Relaxed surfaces of ScS2Cu (P2/m)

Miller indices refer to the conventional cell with roughly a = 6.4 Å, b = 3.7 Å, c = 6.0 Å, beta = 90.3°. A slab's termination, or an adsorbate's site, needn't be the most stable one. Unless it was free, the lattice is the bulk crystal's, which may come from another functional.

A (001) slab (6 Cu, 12 S and 6 Sc atoms), relaxed in r2SCAN+rVV10:
24
Lattice="3.7137 0 0 0 6.4078 0 0 0 31.5555" pbc="T T F"
Cu 0 4.269 7.845
S 1.857 5.406 8.214
S 0 2.12 8.295
Sc 0 0.067 9.746
Sc 1.857 3.169 9.77
S 1.857 1.054 11.238
S 0 4.308 11.183
Cu 0 2.118 12.067
Cu 0 4.389 13.458
S 0 2.18 14.342
S 1.857 5.408 14.312
Sc 0 0.05 15.778
Sc 1.857 3.254 15.778
S 1.857 1.101 17.244
S 0 4.329 17.213
Cu 0 2.12 18.097
Cu 0 4.39 19.488
S 1.857 5.455 20.317
S 0 2.201 20.373
Sc 0 0.034 21.81
Sc 1.857 3.34 21.786
S 1.857 1.102 23.341
S 0 4.389 23.26
Cu 0 2.24 23.711

A (201) slab (8 Cu, 16 S and 8 Sc atoms), relaxed in r2SCAN+rVV10:
32
Lattice="3.7137 0 0 0 13.6646 0 0 0 24.8592" pbc="T T F"
S 1.857 12.38 7.8
S 0 5.532 7.893
Cu 0 13.587 8.121
S 0 2.114 8.408
Sc 1.857 3.909 8.379
S 1.857 8.898 8.391
Sc 0 10.749 8.353
Cu 0 7.603 8.869
Cu 0 5.334 10.212
S 0 10.876 10.807
S 1.857 4.108 10.862
Sc 0 2.289 10.975
Sc 1.857 9.062 11.001
S 1.857 0.514 11.252
S 0 7.341 11.287
Cu 0 12.956 11.7
Cu 0 10.606 13.16
S 0 2.556 13.573
S 1.857 9.383 13.607
Sc 1.857 0.835 13.858
Sc 0 7.608 13.884
S 1.857 5.789 13.997
S 0 12.685 14.053
Cu 0 4.563 14.648
Cu 0 2.294 15.99
S 1.857 0.999 16.468
Sc 1.857 5.989 16.48
S 0 7.784 16.452
Sc 0 12.813 16.506
Cu 0 9.974 16.739
S 0 4.365 16.966
S 1.857 11.181 17.059

A (11-1) slab (8 Cu, 16 S and 8 Sc atoms), relaxed in r2SCAN+rVV10:
32
Lattice="7.0743 0 0 -1.9724 7.1387 0 0 0 25.0772" pbc="T T F"
S 1.149 2.283 7.768
S 0.166 5.852 7.925
Cu 1.855 4.402 8.184
Sc -0.913 3.61 8.417
Sc 0.093 0.105 8.481
S 4.929 1.356 8.531
S 3.962 4.972 8.479
Cu 2.941 2.222 9.131
Cu 0.085 5.844 10.195
S 0.318 0.105 10.922
S -0.741 3.669 10.895
Sc 5.105 1.422 11.087
Sc 4.106 4.976 11.068
S 2.898 2.693 11.351
S 1.943 6.312 11.422
Cu 1.234 4.137 11.905
Cu -0.009 0.043 13.172
S 5.402 1.487 13.726
S 4.384 5.006 13.655
Sc 3.195 2.758 13.991
Sc 2.222 6.343 14.009
S 1.967 0.511 14.182
S 0.907 4.075 14.156
Cu -0.832 5.475 14.882
Cu 5.359 1.958 15.946
S 3.371 2.824 16.546
Sc 1.133 4.075 16.596
S 2.366 6.347 16.598
Sc 2.139 0.57 16.66
Cu 4.472 6.917 16.893
S -0.913 5.467 17.153
S 0.077 1.897 17.309

A (11-2) slab (10 Cu, 20 S and 10 Sc atoms), relaxed in r2SCAN+rVV10:
40
Lattice="7.4062 0 0 -3.66 8.797 0 0 0 24.3588" pbc="T T F"
S 0.038 4.058 7.409
S 3.712 4.065 7.436
S 3.712 0.58 7.8
Cu -1.823 5.211 7.807
Sc 5.579 2.316 7.928
S 0.036 0.598 7.983
Sc 1.882 2.336 7.974
Cu 1.908 8.317 8.544
S -1.829 6.501 9.624
S 1.898 6.434 9.677
Cu -0.421 8.277 9.699
Sc 0.051 4.705 9.936
Sc 3.722 4.711 9.954
Cu 0.06 1.413 10.111
S 5.582 2.936 10.337
S 1.872 2.881 10.362
S 3.673 0.021 11.842
S -3.652 8.791 11.891
Cu 5.513 1.357 11.959
Sc -1.82 7.028 12.179
Sc 1.883 7.028 12.179
Cu 1.914 3.901 12.4
S 3.754 5.238 12.517
S 0.013 5.264 12.468
S 1.844 2.322 14.022
S 5.555 2.377 13.997
Cu -0.039 3.846 14.248
Sc 3.705 0.548 14.404
Sc -0.03 0.553 14.423
Cu 4.188 5.778 14.66
S -1.81 7.554 14.735
S 1.869 7.621 14.682
Cu 1.859 5.738 15.815
Sc 1.848 2.942 16.431
Sc 5.545 2.922 16.385
S -0.015 4.66 16.375
Cu 1.844 0.048 16.552
S 3.715 4.679 16.558
S 3.715 1.193 16.923
S -0.017 1.2 16.95

A (001) slab (8 Cu, 16 S and 8 Sc atoms), relaxed in r2SCAN+rVV10 with the first 10 atoms held:
32
Lattice="3.7137 0 0 0 6.4078 0 0 0 37.5766" pbc="T T F"
Sc 0 0.05 15.778
Sc 1.857 3.254 15.778
S 1.857 1.099 17.246
S 0 4.331 17.214
Cu 0 2.132 18.084
Cu 0 4.402 19.492
S 1.857 5.435 20.33
S 0 2.203 20.363
Sc 0 0.076 21.799
Sc 1.857 3.28 21.799
Cu 0 4.269 7.845
S 1.857 5.406 8.214
S 0 2.12 8.295
Sc 0 0.067 9.746
Sc 1.857 3.169 9.77
S 1.857 1.054 11.238
S 0 4.308 11.183
Cu 0 2.118 12.067
Cu 0 4.389 13.458
S 0 2.18 14.342
S 1.857 5.408 14.312
S 0 4.354 23.234
S 1.857 1.126 23.265
Cu 0 2.145 24.118
Cu 0 4.415 25.509
S 1.857 5.48 26.338
S 0 2.226 26.394
Sc 0 0.059 27.831
Sc 1.857 3.365 27.807
S 0 4.414 29.281
S 1.857 1.127 29.362
Cu 0 2.265 29.732
